Relaxed structures from a DFT study of CO adsorbed on Si-terminated tetragonal MoSi2(112) precovered with 15.7 Si per nm²

They can include metastable forms and reference structures, such as a clean host or a free molecule. Learned potentials proposed many of the starting structures, and made any amorphous part.

A slab (CMo32OSi106), relaxed in rev-vdW-DF2 with the first 64 atoms held:
140
Lattice="12.8556 0 0 -0.0108 12.8556 0 0 0 27.5" pbc="T T F"
Si 0.033 0.033 6
Si 6.461 0.033 6
Si 3.244 3.247 6
Si 9.672 3.247 6
Si 0.028 6.461 6
Si 6.456 6.461 6
Si 3.239 9.675 6
Si 9.667 9.675 6
Si 4.03 0.817 6.673
Si 10.458 0.817 6.673
Si 0.814 4.031 6.673
Si 7.242 4.031 6.673
Si 4.025 7.245 6.673
Si 10.453 7.245 6.673
Si 0.808 10.459 6.673
Si 7.236 10.459 6.673
Mo 1.63 1.631 7.321
Mo 8.058 1.631 7.321
Mo 4.841 4.845 7.321
Mo 11.269 4.845 7.321
Mo 1.624 8.059 7.321
Mo 8.052 8.059 7.321
Mo 4.836 11.273 7.321
Mo 11.263 11.273 7.321
Si 5.657 2.445 7.968
Si 12.085 2.445 7.968
Si 2.44 5.659 7.968
Si 8.868 5.659 7.968
Si 5.652 8.873 7.968
Si 12.079 8.873 7.968
Si 2.435 12.087 7.968
Si 8.863 12.087 7.968
Si 0.015 0.015 8.641
Si 6.443 0.015 8.641
Si 3.226 3.229 8.641
Si 9.654 3.229 8.641
Si 0.01 6.443 8.641
Si 6.438 6.443 8.641
Si 3.221 9.657 8.641
Si 9.649 9.657 8.641
Mo 4.042 0.829 9.289
Mo 10.47 0.829 9.289
Mo 0.826 4.043 9.289
Mo 7.253 4.043 9.289
Mo 4.037 7.257 9.289
Mo 10.465 7.257 9.289
Mo 0.82 10.471 9.289
Mo 7.248 10.471 9.289
Si 1.642 1.643 9.937
Si 8.069 1.643 9.937
Si 4.853 4.857 9.937
Si 11.281 4.857 9.937
Si 1.636 8.071 9.937
Si 8.064 8.071 9.937
Si 4.847 11.285 9.937
Si 11.275 11.285 9.937
Si 5.639 2.427 10.609
Si 12.066 2.427 10.609
Si 2.422 5.641 10.609
Si 8.85 5.641 10.609
Si 5.633 8.855 10.609
Si 12.061 8.855 10.609
Si 2.417 12.069 10.609
Si 8.845 12.069 10.609
Mo 6.465 6.45 11.208
Mo 0.046 0.021 11.289
Mo 6.436 0.018 11.291
Mo 3.239 3.235 11.271
Mo 9.663 3.236 11.292
Mo -0.003 6.46 11.323
Mo 3.225 9.67 11.3
Mo 9.661 9.673 11.324
Si 4.034 0.834 11.887
Si 10.455 0.832 11.922
Si 0.824 4.003 11.864
Si 7.266 4.061 11.866
Si 4.047 7.237 11.886
Si 10.471 7.265 11.911
Si 0.839 10.461 11.926
Si 7.248 10.451 11.872
Si 8.018 1.616 12.549
Si 4.788 4.834 12.539
Si 1.636 8.022 12.543
Si 8.02 8.005 12.46
Si 11.266 4.815 12.633
Si 4.845 11.209 12.615
Si 11.265 11.278 12.619
Si 1.679 1.653 12.653
Mo 2.365 5.608 13.147
Mo 5.655 2.454 13.217
Mo 5.667 8.774 13.192
Mo 8.747 12.078 13.249
Mo 12.083 2.372 13.264
Mo 8.891 5.676 13.29
Mo 12.097 8.902 13.336
Mo 2.466 12.058 13.384
Si 0.113 0.046 13.813
Si 6.352 0.047 13.849
Si 9.559 3.227 13.808
Si 12.819 6.535 13.931
Si 3.307 9.541 13.868
Si 3.149 3.333 14.023
Si 9.59 9.761 13.98
Si 6.593 4.918 14.224
Si 4.622 6.633 14.316
Si 0.639 4.245 14.415
Si 3.997 0.939 14.467
Si 7.076 10.432 14.481
Si 10.703 0.106 14.633
Si 10.352 7.331 14.581
Si 7.384 7.388 14.701
Si 0.492 10.648 14.827
Si 7.489 2.465 14.998
Si 1.442 8.324 15.073
Si 8.082 0.271 15.636
Si 10.937 2.553 15.745
Si 9.787 4.792 15.683
Si 2.315 6.15 15.689
Si 5.027 8.985 15.72
Si 0.467 2.33 15.778
Si 4.714 3.167 15.753
Si 3.48 10.991 15.819
Si 2.017 0.402 15.913
Si 11.008 9.852 15.925
Si 11.894 5.815 16.206
Si 5.689 12.315 16.22
Si 8.639 8.81 16.253
Si 5.891 5.128 16.509
Si 4.305 6.93 16.793
Si 11.118 12.061 16.846
Si 7.911 3.923 16.892
Si 6.731 10.232 16.893
Si 4.145 1.153 16.964
Si 0.9 4.537 16.966
Si 10.647 7.769 17.046
Si 0.553 11.727 16.997
Si 1.807 9.744 17.107
Si 9.684 1.107 17.184
C 8.492 2.485 18.211
O 8.138 2.374 19.346

A slab (CMo32OSi106), relaxed in rev-vdW-DF2 with the first 64 atoms held:
140
Lattice="12.8556 0 0 -0.0108 12.8556 0 0 0 27.5" pbc="T T F"
Si 0.033 0.033 6
Si 6.461 0.033 6
Si 3.244 3.247 6
Si 9.672 3.247 6
Si 0.028 6.461 6
Si 6.456 6.461 6
Si 3.239 9.675 6
Si 9.667 9.675 6
Si 4.03 0.817 6.673
Si 10.458 0.817 6.673
Si 0.814 4.031 6.673
Si 7.242 4.031 6.673
Si 4.025 7.245 6.673
Si 10.453 7.245 6.673
Si 0.808 10.459 6.673
Si 7.236 10.459 6.673
Mo 1.63 1.631 7.321
Mo 8.058 1.631 7.321
Mo 4.841 4.845 7.321
Mo 11.269 4.845 7.321
Mo 1.624 8.059 7.321
Mo 8.052 8.059 7.321
Mo 4.836 11.273 7.321
Mo 11.263 11.273 7.321
Si 5.657 2.445 7.968
Si 12.085 2.445 7.968
Si 2.44 5.659 7.968
Si 8.868 5.659 7.968
Si 5.652 8.873 7.968
Si 12.079 8.873 7.968
Si 2.435 12.087 7.968
Si 8.863 12.087 7.968
Si 0.015 0.015 8.641
Si 6.443 0.015 8.641
Si 3.226 3.229 8.641
Si 9.654 3.229 8.641
Si 0.01 6.443 8.641
Si 6.438 6.443 8.641
Si 3.221 9.657 8.641
Si 9.649 9.657 8.641
Mo 4.042 0.829 9.289
Mo 10.47 0.829 9.289
Mo 0.826 4.043 9.289
Mo 7.253 4.043 9.289
Mo 4.037 7.257 9.289
Mo 10.465 7.257 9.289
Mo 0.82 10.471 9.289
Mo 7.248 10.471 9.289
Si 1.642 1.643 9.937
Si 8.069 1.643 9.937
Si 4.853 4.857 9.937
Si 11.281 4.857 9.937
Si 1.636 8.071 9.937
Si 8.064 8.071 9.937
Si 4.847 11.285 9.937
Si 11.275 11.285 9.937
Si 5.639 2.427 10.609
Si 12.066 2.427 10.609
Si 2.422 5.641 10.609
Si 8.85 5.641 10.609
Si 5.633 8.855 10.609
Si 12.061 8.855 10.609
Si 2.417 12.069 10.609
Si 8.845 12.069 10.609
Mo 0.032 0.023 11.217
Mo 6.452 6.45 11.224
Mo 6.43 0.026 11.289
Mo 3.222 3.247 11.297
Mo 9.659 3.239 11.275
Mo 0.02 6.444 11.288
Mo 3.237 9.667 11.273
Mo 9.66 9.655 11.351
Si 4.051 0.82 11.917
Si 10.459 0.833 11.885
Si 0.815 4.023 11.88
Si 7.264 4.058 11.87
Si 4.045 7.264 11.887
Si 10.477 7.261 11.913
Si 0.83 10.51 11.948
Si 7.247 10.473 11.895
Si 1.587 1.587 12.483
Si 7.998 1.647 12.537
Si 1.614 8.04 12.537
Si 8.008 7.981 12.535
Si 4.828 4.863 12.577
Si 4.848 11.261 12.628
Si 11.28 11.257 12.573
Si 11.272 4.806 12.675
Mo 12.068 2.345 13.249
Mo 5.614 2.473 13.185
Mo 2.386 5.652 13.226
Mo 5.661 8.783 13.215
Mo 8.754 12.121 13.199
Mo 8.877 5.63 13.26
Mo 12.111 8.847 13.324
Mo 2.453 12.068 13.254
Si 9.644 3.188 13.824
Si -0.005 6.391 13.84
Si 3.271 9.63 13.829
Si 3.167 3.341 13.938
Si 6.383 0.139 13.964
Si 9.595 9.755 14.04
Si 11.129 0.104 14.286
Si 6.835 4.575 14.302
Si 4.56 6.743 14.36
Si 3.661 1.04 14.53
Si 0.705 4.008 14.45
Si 10.527 7.154 14.5
Si 7.147 10.482 14.485
Si 0.782 0.695 14.609
Si 0.326 11.032 14.591
Si 7.251 7.196 14.8
Si 1.306 8.703 15.032
Si 8.694 1.085 15.084
Si 6.765 2.376 15.511
Si 3.415 11.258 15.65
Si 2.188 6.613 15.659
Si 4.935 9.212 15.697
Si 11.068 2.822 15.83
Si 4.617 3.424 15.822
Si 9.546 4.825 15.791
Si 11.077 9.981 15.925
Si 8.539 8.8 16.185
Si 5.454 12.432 16.224
Si 5.789 5.609 16.332
Si 10.93 12.289 16.58
Si 0.337 3.456 16.706
Si 1.595 1.385 16.838
Si 10.887 6.594 16.762
Si 6.712 10.376 16.839
Si 3.989 1.387 16.942
Si 4.134 7.251 16.893
Si 1.574 10.365 16.886
Si 7.572 4.102 16.987
Si 0.305 5.802 16.962
Si 0.333 12.305 17.108
Si 9.721 1.371 17.212
Si 10.304 8.663 17.807
C 0.775 6.354 18.672
O 1.055 6.626 19.755

A slab (CMo32OSi106), relaxed in rev-vdW-DF2 with the first 64 atoms held:
140
Lattice="12.8556 0 0 -0.0108 12.8556 0 0 0 27.5" pbc="T T F"
Si 0.033 0.033 6
Si 6.461 0.033 6
Si 3.244 3.247 6
Si 9.672 3.247 6
Si 0.028 6.461 6
Si 6.456 6.461 6
Si 3.239 9.675 6
Si 9.667 9.675 6
Si 4.03 0.817 6.673
Si 10.458 0.817 6.673
Si 0.814 4.031 6.673
Si 7.242 4.031 6.673
Si 4.025 7.245 6.673
Si 10.453 7.245 6.673
Si 0.808 10.459 6.673
Si 7.236 10.459 6.673
Mo 1.63 1.631 7.321
Mo 8.058 1.631 7.321
Mo 4.841 4.845 7.321
Mo 11.269 4.845 7.321
Mo 1.624 8.059 7.321
Mo 8.052 8.059 7.321
Mo 4.836 11.273 7.321
Mo 11.263 11.273 7.321
Si 5.657 2.445 7.968
Si 12.085 2.445 7.968
Si 2.44 5.659 7.968
Si 8.868 5.659 7.968
Si 5.652 8.873 7.968
Si 12.079 8.873 7.968
Si 2.435 12.087 7.968
Si 8.863 12.087 7.968
Si 0.015 0.015 8.641
Si 6.443 0.015 8.641
Si 3.226 3.229 8.641
Si 9.654 3.229 8.641
Si 0.01 6.443 8.641
Si 6.438 6.443 8.641
Si 3.221 9.657 8.641
Si 9.649 9.657 8.641
Mo 4.042 0.829 9.289
Mo 10.47 0.829 9.289
Mo 0.826 4.043 9.289
Mo 7.253 4.043 9.289
Mo 4.037 7.257 9.289
Mo 10.465 7.257 9.289
Mo 0.82 10.471 9.289
Mo 7.248 10.471 9.289
Si 1.642 1.643 9.937
Si 8.069 1.643 9.937
Si 4.853 4.857 9.937
Si 11.281 4.857 9.937
Si 1.636 8.071 9.937
Si 8.064 8.071 9.937
Si 4.847 11.285 9.937
Si 11.275 11.285 9.937
Si 5.639 2.427 10.609
Si 12.066 2.427 10.609
Si 2.422 5.641 10.609
Si 8.85 5.641 10.609
Si 5.633 8.855 10.609
Si 12.061 8.855 10.609
Si 2.417 12.069 10.609
Si 8.845 12.069 10.609
Mo 6.451 6.44 11.231
Mo 0.045 0.025 11.292
Mo 6.435 0.017 11.295
Mo 3.24 3.237 11.279
Mo 9.669 3.242 11.265
Mo 0.001 6.464 11.304
Mo 3.223 9.669 11.3
Mo 9.659 9.662 11.336
Si 7.286 4.02 11.822
Si 4.036 0.829 11.898
Si 10.46 0.838 11.938
Si 0.821 4.008 11.852
Si 4.048 7.248 11.873
Si 10.464 7.266 11.899
Si 7.242 10.448 11.867
Si 0.831 10.476 11.928
Si 4.777 4.841 12.528
Si 1.63 8.03 12.544
Si 8.006 7.986 12.52
Si 8.032 1.621 12.59
Si 11.264 4.822 12.605
Si 4.845 11.223 12.637
Si 1.668 1.655 12.663
Si 11.251 11.297 12.653
Mo 2.388 5.619 13.146
Mo 5.662 2.447 13.218
Mo 12.086 2.424 13.23
Mo 8.883 5.645 13.221
Mo 5.656 8.748 13.227
Mo 8.75 12.077 13.23
Mo 12.105 8.9 13.356
Mo 2.452 12.079 13.39
Si 0.026 0.08 13.827
Si 9.599 3.218 13.793
Si 6.353 0.041 13.92
Si 12.83 6.532 13.889
Si 3.297 9.57 13.859
Si 3.134 3.321 13.978
Si 9.581 9.763 13.965
Si 6.69 4.715 14.112
Si 0.66 4.247 14.399
Si 4.474 6.702 14.356
Si 7.124 10.439 14.432
Si 4.008 0.931 14.514
Si 10.365 7.228 14.563
Si 10.583 0.166 14.787
Si 7.237 7.15 14.754
Si 0.511 10.712 14.757
Si 7.463 2.465 15.109
Si 1.396 8.393 15.095
Si 8.1 0.27 15.667
Si 4.767 3.253 15.679
Si 9.611 4.71 15.701
Si 2.214 6.205 15.692
Si 0.323 2.361 15.76
Si 10.771 2.393 15.772
Si 4.978 9.026 15.759
Si 11.1 9.658 15.819
Si 3.44 11.031 15.802
Si 1.897 0.486 15.903
Si 8.644 8.614 16.078
Si 11.736 5.731 16.156
Si 5.902 5.532 16.261
Si 5.511 12.34 16.252
Si 6.824 10.275 16.796
Si 10.944 11.801 16.791
Si 4.15 7.041 16.879
Si 0.413 11.742 16.942
Si 4.049 1.279 16.956
Si 7.644 4.026 16.983
Si 0.805 4.572 16.959
Si 10.61 7.694 17.072
Si 1.763 9.826 17.104
Si 8.971 12.637 17.829
C 8.118 10.918 18.282
O 8.277 10.285 19.288

A slab (Mo32Si106), relaxed in rev-vdW-DF2 with the first 64 atoms held:
138
Lattice="12.8556 0 0 -0.0108 12.8556 0 0 0 27.5" pbc="T T F"
Si 0.033 0.033 6
Si 6.461 0.033 6
Si 3.244 3.247 6
Si 9.672 3.247 6
Si 0.028 6.461 6
Si 6.456 6.461 6
Si 3.239 9.675 6
Si 9.667 9.675 6
Si 4.03 0.817 6.673
Si 10.458 0.817 6.673
Si 0.814 4.031 6.673
Si 7.242 4.031 6.673
Si 4.025 7.245 6.673
Si 10.453 7.245 6.673
Si 0.808 10.459 6.673
Si 7.236 10.459 6.673
Mo 1.63 1.631 7.321
Mo 8.058 1.631 7.321
Mo 4.841 4.845 7.321
Mo 11.269 4.845 7.321
Mo 1.624 8.059 7.321
Mo 8.052 8.059 7.321
Mo 4.836 11.273 7.321
Mo 11.263 11.273 7.321
Si 5.657 2.445 7.968
Si 12.085 2.445 7.968
Si 2.44 5.659 7.968
Si 8.868 5.659 7.968
Si 5.652 8.873 7.968
Si 12.079 8.873 7.968
Si 2.435 12.087 7.968
Si 8.863 12.087 7.968
Si 0.015 0.015 8.641
Si 6.443 0.015 8.641
Si 3.226 3.229 8.641
Si 9.654 3.229 8.641
Si 0.01 6.443 8.641
Si 6.438 6.443 8.641
Si 3.221 9.657 8.641
Si 9.649 9.657 8.641
Mo 4.042 0.829 9.289
Mo 10.47 0.829 9.289
Mo 0.826 4.043 9.289
Mo 7.253 4.043 9.289
Mo 4.037 7.257 9.289
Mo 10.465 7.257 9.289
Mo 0.82 10.471 9.289
Mo 7.248 10.471 9.289
Si 1.642 1.643 9.937
Si 8.069 1.643 9.937
Si 4.853 4.857 9.937
Si 11.281 4.857 9.937
Si 1.636 8.071 9.937
Si 8.064 8.071 9.937
Si 4.847 11.285 9.937
Si 11.275 11.285 9.937
Si 5.639 2.427 10.609
Si 12.066 2.427 10.609
Si 2.422 5.641 10.609
Si 8.85 5.641 10.609
Si 5.633 8.855 10.609
Si 12.061 8.855 10.609
Si 2.417 12.069 10.609
Si 8.845 12.069 10.609
Mo 0.032 0.027 11.223
Mo 6.45 6.449 11.221
Mo 6.433 0.024 11.289
Mo 3.223 3.242 11.296
Mo 9.658 3.24 11.279
Mo 0.016 6.449 11.283
Mo 3.236 9.666 11.272
Mo 9.66 9.656 11.348
Si 4.052 0.818 11.917
Si 10.465 0.841 11.892
Si 0.816 4.031 11.885
Si 7.262 4.057 11.866
Si 4.044 7.262 11.884
Si 10.476 7.258 11.91
Si 0.83 10.508 11.945
Si 7.247 10.472 11.893
Si 1.592 1.592 12.492
Si 7.997 1.647 12.54
Si 1.615 8.039 12.529
Si 8.008 7.979 12.528
Si 4.821 4.857 12.572
Si 4.852 11.255 12.625
Si 11.277 11.261 12.57
Si 11.275 4.817 12.695
Mo 5.613 2.47 13.185
Mo 8.865 5.631 13.247
Mo 2.393 5.653 13.204
Mo 5.661 8.778 13.211
Mo 2.463 12.054 13.247
Mo 8.76 12.119 13.201
Mo 12.067 2.36 13.275
Mo 12.108 8.854 13.337
Si 9.627 3.192 13.828
Si 3.27 9.616 13.827
Si 3.146 3.342 13.95
Si 0.008 6.416 13.86
Si 6.385 0.137 13.967
Si 9.59 9.746 14.033
Si 11.131 0.102 14.301
Si 6.819 4.582 14.29
Si 4.546 6.741 14.357
Si 3.667 1.037 14.521
Si 0.672 4.072 14.519
Si 10.482 7.173 14.484
Si 7.141 10.477 14.48
Si 0.79 0.67 14.586
Si 0.336 11.028 14.584
Si 7.243 7.193 14.79
Si 1.3 8.679 15.035
Si 8.677 1.057 15.099
Si 6.77 2.385 15.495
Si 2.183 6.577 15.644
Si 3.419 11.247 15.641
Si 4.934 9.196 15.696
Si 11.025 2.748 15.838
Si 4.612 3.415 15.816
Si 9.516 4.802 15.784
Si 11.05 9.949 15.936
Si 8.553 8.783 16.182
Si 5.462 12.409 16.215
Si 5.785 5.611 16.323
Si 10.914 12.256 16.582
Si 0.259 5.597 16.698
Si 10.91 6.532 16.712
Si 1.612 1.308 16.807
Si 0.286 3.309 16.799
Si 6.721 10.361 16.837
Si 4.006 1.367 16.937
Si 4.121 7.236 16.892
Si 1.589 10.338 16.878
Si 7.55 4.093 16.996
Si 0.318 12.253 17.103
Si 9.674 1.314 17.241
Si 10.323 8.583 17.798
